Relaxed structures from a DFT study of Ti on Si's site at the Si core of the basal 90° Shockley partial in SiC (P63mc)

They can include metastable forms and reference structures, such as a clean host or a free molecule. Learned potentials proposed many of the starting structures, and made any amorphous part.

The defect in the dipole's cell (C448Si447Ti, charge +1, net moment 1 μB), relaxed in r2SCAN:
896
Lattice="19.5527 -20.1928 -1.5565 17.7566 20.1928 1.5522 0 0 12.3107" pbc="T T T"
Si 8.976 -2.386 -0.184
C 8.891 -5.504 -0.063
C 17.58 -17.966 -0.014
Si 19.373 -17.341 -0.009
C 19.455 -15.449 -0.01
Si 15.94 -14.795 -0.011
Si 21.244 -14.823 -0.011
C 15.97 -12.906 -0.011
C 21.283 -12.921 -0.013
Si 14.206 -12.275 -0.012
Si 19.512 -12.288 -0.012
Si 24.854 -12.309 -0.02
C 14.204 -10.403 -0.012
C 19.52 -10.396 -0.011
C 24.866 -10.396 -0.014
Si 12.429 -9.79 -0.014
Si 17.742 -9.766 -0.011
Si 23.084 -9.756 -0.012
Si 28.435 -9.762 -0.016
C 12.412 -7.917 -0.018
C 17.72 -7.873 -0.009
C 23.076 -7.843 -0.009
C 28.446 -7.829 -0.01
Si 8.884 -7.352 -0.035
Si 14.171 -7.283 -0.011
Si 19.488 -7.242 -0.008
Si 24.858 -7.199 -0.008
Si 30.244 -7.215 -0.014
C 14.13 -5.406 -0.008
C 19.434 -5.351 -0.006
C 24.826 -5.284 -0.003
C 30.278 -5.304 -0.014
Si 10.645 -4.887 -0.019
Si 5.412 -4.811 -0.021
Si 15.873 -4.749 -0.005
Si 21.197 -4.707 -0.006
Si 32.099 -4.698 -0.008
Si 26.61 -4.616 0.035
C 10.654 -3.056 -0.008
C 5.494 -2.926 -0.018
C 15.773 -2.857 0.003
C 21.079 -2.81 -0.006
C 32.208 -2.792 -0.002
Si 13.987 -2.254 0.005
Si 3.794 -2.238 0.011
Si 19.259 -2.198 -0.002
Si 24.618 -2.109 0.021
Si 30.432 -2.133 -0.029
C 13.785 -0.366 0.029
C 19.05 -0.312 0.002
C 36.011 -0.304 -0.007
C 4.057 -0.345 0.071
Si 5.934 0.244 0.123
Si 11.99 0.229 0.072
C 26.498 -2.689 0.162
Si 27.146 0.545 0.377
Si 9.406 0.204 1.202
C 8.074 -3.027 1.363
Si 25.058 0.539 1.411
C 8.968 2.096 1.413
C 20.232 -17.98 1.533
C 22.12 -15.465 1.529
C 16.806 -15.433 1.527
Si 23.921 -14.85 1.522
Si 18.586 -14.808 1.527
C 13.325 -12.884 1.528
C 18.623 -12.912 1.527
C 23.954 -12.938 1.521
Si 16.857 -12.281 1.527
Si 22.179 -12.295 1.526
C 11.549 -10.411 1.526
C 16.859 -10.399 1.527
C 22.191 -10.394 1.527
C 27.541 -10.407 1.522
Si 9.773 -9.806 1.524
Si 15.084 -9.776 1.527
Si 20.408 -9.762 1.529
Si 25.761 -9.755 1.525
C 9.765 -7.943 1.512
C 15.063 -7.894 1.526
C 20.391 -7.862 1.53
C 25.763 -7.83 1.529
Si 11.53 -7.324 1.526
Si 16.823 -7.257 1.53
Si 22.166 -7.226 1.531
Si 27.551 -7.19 1.533
C 6.259 -5.456 1.516
C 11.509 -5.464 1.53
C 16.771 -5.371 1.533
C 22.116 -5.33 1.533
C 27.56 -5.265 1.543
Si 8.031 -4.876 1.458
Si 13.241 -4.787 1.53
Si 18.524 -4.727 1.534
Si 23.887 -4.674 1.535
Si 29.393 -4.664 1.529
C 2.894 -2.871 1.542
C 13.168 -2.897 1.543
C 18.41 -2.832 1.539
C 23.757 -2.777 1.544
C 29.464 -2.763 1.526
Si 6.375 -2.357 1.526
Si 11.396 -2.311 1.527
Si 16.607 -2.217 1.544
Si 21.925 -2.175 1.54
Si 33.141 -2.179 1.533
C 21.68 -0.291 1.54
C 33.364 -0.283 1.503
Si 19.883 0.331 1.546
Si 35.167 0.336 1.525
Si 29.932 0.39 1.517
C 19.72 2.222 1.546
Si 5.183 2.797 1.544
Si 10.752 2.757 1.516
Si 16.151 2.822 1.548
Si 21.459 2.871 1.544
Si 31.86 2.893 1.542
C 5.249 4.698 1.535
C 10.688 4.66 1.531
C 16.067 4.712 1.544
C 21.393 4.753 1.548
C 31.92 4.777 1.542
Si 7.057 5.308 1.509
Si 12.469 5.315 1.54
Si 17.836 5.357 1.545
Si 28.425 5.46 1.546
C 7.078 7.231 1.527
C 12.444 7.226 1.541
C 17.799 7.251 1.544
C 23.117 7.287 1.549
C 28.426 7.322 1.542
Si 10.655 7.853 1.538
Si 16.013 7.87 1.544
Si 21.34 7.891 1.546
Si 26.651 7.919 1.547
C 10.66 9.772 1.542
C 16.009 9.764 1.544
C 21.329 9.767 1.543
C 26.644 9.777 1.538
Si 14.232 10.4 1.544
Si 19.559 10.397 1.544
Si 24.868 10.385 1.54
C 14.256 12.307 1.547
C 19.574 12.287 1.545
C 24.867 12.251 1.535
Si 16.045 12.928 1.547
Si 21.349 12.9 1.542
C 16.102 14.823 1.549
C 21.393 14.781 1.543
Si 17.898 15.449 1.549
Si 27.668 -2.095 1.618
C 11.156 -0.421 1.593
C 1.346 -0.316 1.55
C 16.392 -0.331 1.563
Si 3.155 0.303 1.567
Si 14.568 0.285 1.586
C 3.354 2.195 1.551
C 14.381 2.178 1.552
C 30.083 2.283 1.555
C 24.906 2.39 1.552
Si 26.657 2.999 1.6
C 26.662 4.849 1.573
Si 23.141 5.412 1.554
C 18.013 17.346 1.555
Si 16.267 17.993 1.553
C 28.156 -0.239 1.726
C 6.747 -0.522 1.758
C 8.279 -0.526 2.472
Si 8.81 -2.357 2.906
Si 8.884 -7.339 3.046
C 8.88 -5.48 3.02
Si 10.619 -4.831 3.05
Si 24.677 -2.123 3.045
C 30.816 -0.252 3.014
C 24.402 -0.238 3.005
Si 7.942 2.719 2.972
C 7.954 4.642 3.026
C 17.574 -17.965 3.065
Si 19.369 -17.34 3.069
C 19.452 -15.448 3.067
Si 15.951 -14.781 3.066
Si 21.242 -14.822 3.066
C 15.976 -12.898 3.067
C 21.282 -12.92 3.065
Si 14.209 -12.276 3.068
Si 19.511 -12.288 3.066
Si 24.855 -12.312 3.058
C 14.206 -10.405 3.067
C 19.52 -10.396 3.067
C 24.867 -10.398 3.064
Si 12.432 -9.794 3.064
Si 17.741 -9.767 3.067
Si 23.085 -9.757 3.066
Si 28.434 -9.762 3.064
C 12.418 -7.927 3.06
C 17.719 -7.875 3.069
C 23.077 -7.844 3.069
C 28.444 -7.831 3.072
Si 14.173 -7.284 3.064
Si 19.488 -7.243 3.07
Si 24.859 -7.201 3.068
Si 30.239 -7.211 3.075
C 14.133 -5.407 3.065
C 19.433 -5.352 3.073
C 24.832 -5.286 3.069
C 30.267 -5.292 3.083
Si 5.413 -4.817 3.065
Si 15.872 -4.747 3.072
Si 21.196 -4.709 3.073
Si 32.096 -4.702 3.074
Si 26.623 -4.626 3.074
C 5.5 -2.94 3.073
C 10.576 -2.937 3.057
C 15.769 -2.854 3.08
C 21.075 -2.814 3.079
C 32.19 -2.804 3.078
C 26.574 -2.691 3.083
Si 3.79 -2.247 3.08
Si 13.978 -2.248 3.087
Si 19.257 -2.2 3.08
Si 30.421 -2.119 3.067
C 13.698 -0.366 3.142
C 3.974 -0.349 3.11
C 19.048 -0.315 3.082
C 36.004 -0.302 3.076
Si 5.768 0.241 3.146
Si 0.508 0.322 3.094
Si 17.244 0.312 3.091
Si 22.547 0.363 3.052
Si 32.567 0.361 3.052
C 6.069 2.132 3.067
C 11.662 2.12 3.087
C 17.069 2.205 3.085
C 22.351 2.249 3.084
C 32.71 2.254 3.075
C 27.526 2.378 3.144
Si 2.489 2.831 3.093
Si 13.451 2.782 3.091
Si 18.821 2.846 3.083
Si 24.063 2.937 3.099
Si 34.488 2.871 3.076
Si 29.279 3.001 3.087
C 13.377 4.681 3.081
C 18.74 4.731 3.084
C 24.028 4.804 3.102
C 29.299 4.85 3.081
Si 9.759 5.279 3.065
Si 15.156 5.335 3.083
Si 20.497 5.377 3.085
Si 31.071 5.437 3.08
Si 25.779 5.451 3.105
C 9.758 7.208 3.075
C 15.123 7.238 3.083
C 20.463 7.264 3.084
C 25.769 7.313 3.091
Si 7.979 7.863 3.069
Si 13.334 7.859 3.082
Si 18.682 7.88 3.083
Si 23.993 7.908 3.087
Si 29.311 7.921 3.081
C 13.335 9.765 3.083
C 18.674 9.765 3.083
C 23.984 9.771 3.081
Si 11.556 10.415 3.082
Si 16.9 10.399 3.083
Si 22.212 10.393 3.081
C 11.574 12.337 3.087
C 16.922 12.297 3.085
C 22.219 12.271 3.08
Si 13.373 12.946 3.086
Si 18.703 12.918 3.084
Si 23.992 12.87 3.074
C 13.422 14.846 3.089
C 18.758 14.808 3.087
Si 20.544 15.428 3.085
Si 15.233 15.464 3.089
C 15.346 17.363 3.094
Si 18.918 17.979 3.095
Si 11.819 0.22 3.188
Si 27.874 0.57 3.425
Si 8.34 0.214 4.294
C 8.06 -3.007 4.497
Si 29.978 0.541 4.473
C 8.796 2.082 4.503
C 20.231 -17.978 4.607
Si 22.039 -17.358 4.611
C 22.119 -15.463 4.604
C 16.803 -15.435 4.606
Si 18.585 -14.809 4.607
Si 23.92 -14.849 4.597
C 13.322 -12.89 4.607
C 18.622 -12.913 4.606
C 23.953 -12.937 4.597
Si 16.857 -12.281 4.607
Si 22.179 -12.295 4.603
C 11.55 -10.411 4.604
C 16.859 -10.398 4.607
C 22.191 -10.394 4.605
C 27.54 -10.409 4.599
Si 9.774 -9.807 4.599
Si 15.084 -9.775 4.605
Si 20.409 -9.761 4.606
Si 25.761 -9.755 4.603
C 9.766 -7.945 4.584
C 15.062 -7.892 4.605
C 20.393 -7.86 4.608
C 25.762 -7.829 4.608
Si 11.529 -7.322 4.59
Si 16.823 -7.257 4.607
Si 22.169 -7.224 4.608
Si 27.547 -7.184 4.611
C 6.26 -5.462 4.598
C 11.508 -5.459 4.583
C 16.77 -5.372 4.611
C 22.125 -5.324 4.61
C 27.537 -5.248 4.622
Si 8.023 -4.867 4.557
Si 13.248 -4.798 4.604
Si 18.523 -4.728 4.612
Si 23.903 -4.672 4.608
Si 29.343 -4.613 4.607
C 2.898 -2.865 4.621
C 13.182 -2.918 4.614
C 18.406 -2.835 4.616
C 23.811 -2.763 4.605
C 29.34 -2.633 4.602
Si 11.415 -2.364 4.627
Si 6.379 -2.298 4.609
Si 16.606 -2.218 4.619
Si 21.948 -2.178 4.609
Si 33.135 -2.178 4.608
C 1.363 -0.317 4.641
C 16.403 -0.332 4.627
C 21.712 -0.293 4.594
C 33.359 -0.284 4.607
Si 14.592 0.287 4.642
Si 19.892 0.331 4.611
Si 35.163 0.337 4.617
Si 25.118 0.397 4.585
C 3.368 2.189 4.635
C 14.397 2.18 4.625
C 19.721 2.221 4.621
C 24.958 2.288 4.629
C 30.139 2.389 4.618
Si 10.682 2.684 4.599
Si 5.203 2.783 4.628
Si 16.158 2.825 4.623
Si 21.459 2.87 4.619
Si 31.895 2.938 4.615
C 10.655 4.62 4.611
C 5.256 4.688 4.616
C 16.071 4.714 4.621
C 21.393 4.752 4.624
C 26.662 4.837 4.647
C 31.94 4.808 4.618
Si 7.064 5.294 4.588
Si 12.451 5.295 4.617
Si 17.838 5.358 4.622
Si 23.138 5.42 4.628
Si 28.427 5.452 4.628
C 7.081 7.223 4.604
C 12.436 7.215 4.618
C 17.8 7.252 4.622
C 23.115 7.291 4.626
C 28.426 7.316 4.623
Si 10.653 7.853 4.615
Si 16.014 7.87 4.621
Si 21.339 7.893 4.623
Si 26.652 7.917 4.626
C 10.659 9.771 4.619
C 16.009 9.764 4.621
C 21.329 9.768 4.621
C 26.644 9.775 4.616
Si 14.232 10.402 4.621
Si 19.558 10.397 4.622
Si 24.869 10.387 4.618
C 14.256 12.309 4.624
C 19.574 12.286 4.622
C 24.868 12.256 4.612
Si 16.045 12.928 4.624
Si 21.349 12.899 4.62
C 16.103 14.823 4.627
C 21.392 14.779 4.622
Si 17.899 15.45 4.627
C 18.013 17.349 4.634
Si 16.265 17.993 4.632
Si 27.389 -2.079 4.664
C 6.595 -0.402 4.688
Si 3.183 0.299 4.667
Si 26.665 2.985 4.662
C 11.025 -0.534 4.837
C 26.887 -0.238 4.769
C 9.483 -0.554 5.514
Si 8.976 -2.386 5.971
C 17.578 -17.965 6.141
Si 19.372 -17.341 6.146
C 19.454 -15.449 6.145
Si 15.94 -14.795 6.144
Si 21.244 -14.823 6.144
C 15.969 -12.906 6.144
C 21.283 -12.921 6.143
Si 14.206 -12.275 6.144
Si 19.512 -12.288 6.144
Si 24.853 -12.31 6.136
C 14.204 -10.403 6.143
C 19.52 -10.396 6.145
C 24.866 -10.397 6.142
Si 12.429 -9.79 6.142
Si 17.742 -9.766 6.145
Si 23.084 -9.757 6.144
Si 28.435 -9.763 6.14
C 12.412 -7.917 6.137
C 17.72 -7.874 6.146
C 23.076 -7.844 6.147
C 28.444 -7.832 6.146
Si 8.884 -7.352 6.121
Si 14.171 -7.283 6.144
Si 19.488 -7.242 6.147
Si 24.858 -7.202 6.148
Si 30.239 -7.21 6.138
C 8.891 -5.504 6.093
C 14.129 -5.406 6.148
C 19.434 -5.351 6.149
C 30.264 -5.289 6.134
Si 10.645 -4.887 6.137
Si 5.412 -4.812 6.135
Si 21.198 -4.709 6.148
Si 32.088 -4.693 6.142
C 10.654 -3.056 6.147
C 5.494 -2.926 6.137
C 21.079 -2.811 6.145
C 32.168 -2.784 6.137
Si 30.38 -2.116 6.126
C 24.285 -0.258 6.119
C 36.012 -0.304 6.149
C 30.632 -0.219 6.081
Si 22.495 0.364 6.144
Si 32.502 0.372 6.125
C 11.688 2.121 6.143
Si 7.953 2.723 6.091
Si 24.068 2.938 6.149
C 7.958 4.646 6.126
Si 9.759 5.282 6.145
Si 7.978 7.862 6.147
C 24.829 -5.286 6.154
Si 15.872 -4.749 6.15
Si 26.621 -4.631 6.181
C 15.772 -2.858 6.158
C 26.568 -2.694 6.229
Si 13.986 -2.254 6.16
Si 3.795 -2.238 6.166
Si 19.259 -2.2 6.151
Si 24.653 -2.135 6.172
C 13.784 -0.367 6.184
C 4.057 -0.345 6.226
C 19.054 -0.313 6.156
Si 11.989 0.229 6.227
Si 0.503 0.323 6.167
Si 17.236 0.311 6.168
C 6.1 2.141 6.184
C 17.067 2.204 6.164
C 22.351 2.25 6.158
C 32.696 2.256 6.154
C 27.513 2.358 6.217
Si 13.463 2.794 6.154
Si 18.821 2.843 6.161
Si 34.484 2.869 6.157
Si 29.278 2.957 6.17
C 13.381 4.688 6.157
C 18.74 4.73 6.161
C 24.03 4.801 6.162
C 29.292 4.821 6.167
Si 15.158 5.339 6.158
Si 20.497 5.376 6.162
Si 25.783 5.446 6.18
Si 31.066 5.428 6.158
C 9.759 7.21 6.152
C 15.124 7.24 6.159
C 20.463 7.263 6.162
C 25.77 7.309 6.168
Si 13.334 7.858 6.156
Si 18.682 7.879 6.161
Si 23.994 7.907 6.163
Si 29.311 7.921 6.159
C 13.335 9.763 6.158
C 18.674 9.765 6.161
C 23.985 9.771 6.158
Si 11.557 10.411 6.159
Si 16.9 10.398 6.161
Si 22.212 10.392 6.159
C 11.578 12.33 6.162
C 16.923 12.296 6.162
C 22.219 12.27 6.158
Si 13.374 12.945 6.164
Si 18.704 12.918 6.162
Si 23.993 12.867 6.153
C 13.423 14.846 6.167
C 18.759 14.808 6.164
Si 20.545 15.43 6.163
Si 15.232 15.464 6.166
C 15.341 17.363 6.169
Si 18.922 17.98 6.175
Si 5.934 0.244 6.278
Si 27.225 0.554 6.447
Si 9.406 0.204 7.358
C 8.074 -3.028 7.519
Si 8.031 -4.876 7.613
Si 25.022 0.542 7.615
C 8.967 2.096 7.569
C 20.232 -17.98 7.688
C 22.12 -15.465 7.685
C 16.804 -15.434 7.682
Si 23.921 -14.851 7.677
Si 18.585 -14.808 7.683
C 13.325 -12.885 7.684
C 18.622 -12.913 7.682
C 23.954 -12.938 7.677
Si 16.856 -12.282 7.682
Si 22.179 -12.296 7.681
C 11.549 -10.412 7.682
C 16.859 -10.399 7.683
C 22.191 -10.394 7.683
C 27.541 -10.408 7.678
Si 9.773 -9.806 7.679
Si 15.084 -9.777 7.683
Si 20.408 -9.763 7.684
Si 25.761 -9.756 7.681
C 9.765 -7.943 7.667
C 15.063 -7.894 7.682
C 20.391 -7.862 7.686
C 25.763 -7.831 7.686
Si 11.53 -7.325 7.682
Si 16.823 -7.257 7.685
Si 22.166 -7.228 7.686
Si 27.551 -7.193 7.69
C 6.259 -5.456 7.671
C 11.509 -5.464 7.685
C 16.771 -5.372 7.688
C 22.116 -5.331 7.688
C 27.559 -5.269 7.701
Si 13.241 -4.787 7.686
Si 18.524 -4.727 7.689
Si 23.887 -4.679 7.69
Si 29.389 -4.664 7.689
C 2.894 -2.871 7.696
C 13.167 -2.897 7.698
C 18.41 -2.833 7.692
C 23.761 -2.779 7.687
C 29.456 -2.757 7.691
Si 6.375 -2.357 7.682
Si 11.396 -2.311 7.682
Si 16.606 -2.217 7.699
Si 21.927 -2.179 7.687
Si 33.139 -2.178 7.674
Si 27.649 -2.116 7.741
C 11.155 -0.421 7.748
C 1.347 -0.317 7.706
C 16.39 -0.331 7.715
C 21.693 -0.292 7.686
C 33.359 -0.282 7.655
Si 3.155 0.303 7.723
Si 14.567 0.285 7.739
Si 19.885 0.331 7.696
Si 35.166 0.337 7.679
Si 29.922 0.408 7.671
C 3.354 2.195 7.706
C 14.381 2.178 7.706
C 19.723 2.222 7.699
C 30.077 2.289 7.711
C 24.921 2.376 7.713
Si 5.183 2.797 7.7
Si 10.752 2.757 7.671
Si 16.15 2.822 7.702
Si 21.462 2.873 7.698
Si 31.861 2.897 7.698
C 5.249 4.698 7.691
C 10.688 4.66 7.687
C 16.067 4.712 7.699
C 21.394 4.753 7.701
C 26.665 4.841 7.728
C 31.919 4.779 7.698
Si 7.057 5.308 7.664
Si 12.469 5.315 7.695
Si 17.835 5.357 7.699
Si 23.142 5.41 7.706
Si 28.428 5.459 7.704
C 7.078 7.231 7.682
C 12.444 7.226 7.696
C 17.798 7.251 7.699
C 23.118 7.285 7.702
C 28.425 7.32 7.698
Si 10.655 7.852 7.693
Si 16.013 7.87 7.699
Si 21.34 7.891 7.7
Si 26.651 7.918 7.704
C 10.659 9.771 7.696
C 16.009 9.764 7.699
C 21.33 9.766 7.698
C 26.645 9.776 7.694
Si 14.232 10.4 7.699
Si 19.559 10.397 7.699
Si 24.868 10.385 7.696
C 14.256 12.306 7.7
C 19.575 12.287 7.7
C 24.867 12.251 7.691
Si 16.045 12.927 7.701
Si 21.35 12.9 7.698
C 16.103 14.822 7.702
C 21.393 14.781 7.699
Si 17.899 15.449 7.704
C 18.013 17.346 7.709
Si 16.268 17.993 7.704
Si 26.672 2.993 7.763
C 6.747 -0.522 7.914
C 28.091 -0.241 7.866
C 8.279 -0.527 8.628
Si 8.81 -2.357 9.062
Si 7.942 2.719 9.127
C 17.573 -17.965 9.22
Si 19.368 -17.341 9.224
C 19.452 -15.448 9.222
Si 15.949 -14.784 9.222
Si 21.242 -14.822 9.221
C 15.975 -12.9 9.222
C 21.282 -12.92 9.22
Si 14.208 -12.277 9.224
Si 19.511 -12.288 9.222
Si 24.856 -12.312 9.214
C 14.206 -10.406 9.222
C 19.52 -10.396 9.223
C 24.868 -10.397 9.22
Si 12.432 -9.795 9.22
Si 17.741 -9.768 9.223
Si 23.084 -9.758 9.222
Si 28.435 -9.761 9.22
C 12.418 -7.927 9.215
C 17.719 -7.875 9.224
C 23.075 -7.846 9.225
C 28.446 -7.828 9.229
Si 8.884 -7.339 9.201
Si 14.173 -7.284 9.219
Si 19.487 -7.243 9.225
Si 24.857 -7.204 9.225
Si 30.244 -7.215 9.226
C 8.88 -5.48 9.176
C 14.133 -5.407 9.22
C 19.433 -5.352 9.228
C 24.825 -5.293 9.227
C 30.279 -5.304 9.228
Si 5.412 -4.817 9.221
Si 10.619 -4.831 9.205
Si 15.872 -4.747 9.227
Si 21.195 -4.71 9.227
Si 32.105 -4.704 9.223
Si 26.61 -4.627 9.222
C 5.499 -2.94 9.228
C 10.576 -2.937 9.212
C 15.769 -2.854 9.235
C 21.075 -2.815 9.228
C 32.223 -2.807 9.216
C 26.506 -2.71 9.162
Si 3.789 -2.247 9.236
Si 13.978 -2.248 9.242
Si 19.257 -2.2 9.231
Si 24.659 -2.127 9.201
Si 30.461 -2.14 9.221
C 19.044 -0.314 9.229
C 30.795 -0.258 9.162
C 36.003 -0.303 9.229
C 24.386 -0.237 9.174
Si 0.508 0.321 9.248
Si 17.242 0.312 9.242
Si 22.522 0.368 9.213
Si 32.559 0.362 9.202
C 6.069 2.132 9.223
C 11.662 2.12 9.242
C 17.068 2.205 9.239
C 22.348 2.252 9.238
C 32.705 2.253 9.23
Si 2.489 2.831 9.248
Si 13.451 2.782 9.246
Si 18.82 2.846 9.236
Si 34.486 2.87 9.231
C 7.954 4.642 9.182
C 13.377 4.681 9.237
C 18.74 4.731 9.237
C 29.298 4.846 9.239
Si 9.759 5.279 9.221
Si 15.156 5.335 9.239
Si 20.496 5.378 9.239
Si 31.07 5.435 9.238
C 9.758 7.208 9.231
C 15.123 7.238 9.238
C 20.463 7.264 9.238
C 25.77 7.31 9.245
Si 7.979 7.862 9.225
Si 13.334 7.859 9.237
Si 18.682 7.88 9.238
Si 23.993 7.907 9.241
Si 29.311 7.919 9.238
C 13.334 9.765 9.238
C 18.674 9.765 9.238
C 23.984 9.771 9.235
Si 11.556 10.415 9.235
Si 16.9 10.399 9.238
Si 22.212 10.392 9.237
C 11.574 12.337 9.237
C 16.922 12.297 9.239
C 22.219 12.271 9.236
Si 13.373 12.946 9.237
Si 18.703 12.918 9.239
Si 23.992 12.87 9.229
C 13.422 14.847 9.235
C 18.758 14.808 9.242
Si 20.544 15.428 9.24
Si 15.232 15.465 9.239
C 15.344 17.364 9.237
Si 18.918 17.979 9.249
C 13.699 -0.366 9.297
C 3.975 -0.349 9.265
Si 5.768 0.241 9.302
Si 11.819 0.22 9.344
C 27.527 2.371 9.31
Si 24.06 2.943 9.266
Si 29.278 2.997 9.252
C 24.028 4.806 9.252
Si 25.781 5.448 9.263
Si 27.844 0.557 9.619
Si 8.341 0.214 10.449
Si 29.971 0.518 10.638
C 9.766 -7.945 10.74
Si 11.529 -7.322 10.745
C 11.508 -5.459 10.738
Si 8.023 -4.867 10.712
C 8.06 -3.007 10.652
C 21.681 -0.291 10.743
C 8.796 2.082 10.659
Si 7.064 5.294 10.743
C 20.23 -17.978 10.762
Si 22.039 -17.359 10.766
C 22.119 -15.463 10.759
C 16.803 -15.436 10.761
Si 18.584 -14.81 10.762
Si 23.92 -14.849 10.752
C 13.322 -12.892 10.762
C 18.622 -12.914 10.761
C 23.953 -12.937 10.753
Si 16.857 -12.282 10.762
Si 22.178 -12.295 10.758
C 11.55 -10.411 10.758
C 16.859 -10.399 10.762
C 22.191 -10.394 10.761
C 27.54 -10.409 10.755
Si 9.774 -9.807 10.754
Si 15.084 -9.775 10.761
Si 20.409 -9.762 10.761
Si 25.763 -9.753 10.759
C 15.062 -7.892 10.76
C 20.392 -7.86 10.763
C 25.765 -7.824 10.764
Si 16.823 -7.257 10.763
Si 22.168 -7.224 10.764
Si 27.551 -7.173 10.768
C 6.259 -5.462 10.753
C 16.77 -5.371 10.766
C 22.122 -5.325 10.766
C 27.548 -5.216 10.779
Si 13.248 -4.798 10.76
Si 18.523 -4.727 10.767
Si 23.897 -4.671 10.765
Si 29.391 -4.619 10.762
C 2.896 -2.865 10.776
C 13.182 -2.918 10.77
C 18.409 -2.833 10.771
C 23.797 -2.764 10.759
C 29.517 -2.703 10.753
Si 11.415 -2.364 10.782
Si 6.379 -2.298 10.764
Si 16.608 -2.217 10.774
Si 21.937 -2.174 10.763
Si 33.147 -2.182 10.762
Ti 27.464 -2.082 10.83
C 6.595 -0.402 10.844
C 1.362 -0.317 10.796
C 16.404 -0.331 10.781
C 33.357 -0.285 10.756
Si 3.182 0.298 10.822
Si 14.593 0.287 10.797
Si 19.879 0.33 10.762
Si 35.162 0.337 10.769
Si 25.062 0.425 10.775
C 3.368 2.189 10.79
C 14.397 2.18 10.78
C 19.715 2.222 10.774
C 24.934 2.31 10.793
C 30.133 2.372 10.777
Si 10.683 2.684 10.755
Si 5.203 2.783 10.783
Si 16.158 2.825 10.778
Si 21.453 2.872 10.778
Si 31.89 2.93 10.774
Si 26.658 2.974 10.837
C 10.655 4.62 10.766
C 5.256 4.688 10.771
C 16.071 4.714 10.776
C 21.391 4.754 10.778
C 26.659 4.832 10.804
C 31.937 4.802 10.774
Si 12.452 5.295 10.772
Si 17.838 5.358 10.777
Si 23.136 5.422 10.784
Si 28.424 5.448 10.788
C 7.081 7.223 10.76
C 12.436 7.215 10.774
C 17.8 7.252 10.777
C 23.114 7.293 10.779
C 28.425 7.314 10.779
Si 10.653 7.853 10.77
Si 16.014 7.87 10.776
Si 21.338 7.893 10.778
Si 26.651 7.917 10.782
C 10.659 9.772 10.774
C 16.009 9.765 10.776
C 21.328 9.768 10.776
C 26.644 9.774 10.771
Si 14.232 10.402 10.776
Si 19.558 10.398 10.777
Si 24.869 10.386 10.773
C 14.255 12.31 10.777
C 19.574 12.287 10.778
C 24.868 12.255 10.768
Si 16.045 12.929 10.778
Si 21.349 12.899 10.776
C 16.102 14.824 10.779
C 21.392 14.779 10.777
Si 17.898 15.451 10.781
C 18.012 17.349 10.786
Si 16.264 17.993 10.782
C 11.025 -0.534 10.992
C 26.798 -0.166 10.958
C 9.484 -0.554 11.669
C 30.653 -0.231 12.235
Si 7.953 2.723 12.246
C 24.207 -0.253 12.273
Si 0.502 0.323 12.322
Si 17.235 0.312 12.324
Si 22.467 0.358 12.297
Si 32.506 0.367 12.28
C 6.099 2.141 12.339
C 11.689 2.121 12.298
C 17.065 2.204 12.32
C 22.335 2.251 12.313
C 32.698 2.253 12.31
Si 13.464 2.794 12.31
Si 18.819 2.843 12.317
Si 24.049 2.949 12.317
Si 29.266 2.946 12.332
Si 34.484 2.867 12.313
C 7.958 4.646 12.281
C 13.382 4.688 12.312
C 18.739 4.73 12.317
C 24.022 4.811 12.318
C 29.292 4.816 12.323
Si 9.759 5.282 12.3
Si 15.159 5.338 12.313
Si 20.497 5.377 12.318
Si 25.778 5.448 12.336
Si 31.063 5.424 12.315
C 9.759 7.211 12.308
C 15.125 7.239 12.314
C 20.463 7.264 12.317
C 25.769 7.311 12.322
Si 7.979 7.862 12.302
Si 13.335 7.858 12.312
Si 18.682 7.88 12.316
Si 23.993 7.907 12.319
Si 29.311 7.921 12.315
C 13.336 9.763 12.313
C 18.673 9.765 12.316
C 23.984 9.771 12.313
Si 11.559 10.411 12.314
Si 16.9 10.399 12.316
Si 22.212 10.392 12.314
C 11.58 12.328 12.317
C 16.921 12.297 12.317
C 22.219 12.27 12.313
Si 13.375 12.944 12.318
Si 18.703 12.919 12.317
Si 23.993 12.867 12.308
C 13.427 14.845 12.321
C 18.758 14.809 12.319
Si 20.544 15.431 12.319
Si 15.235 15.464 12.32
C 15.35 17.363 12.323
Si 18.92 17.98 12.33
C 27.51 2.356 12.385
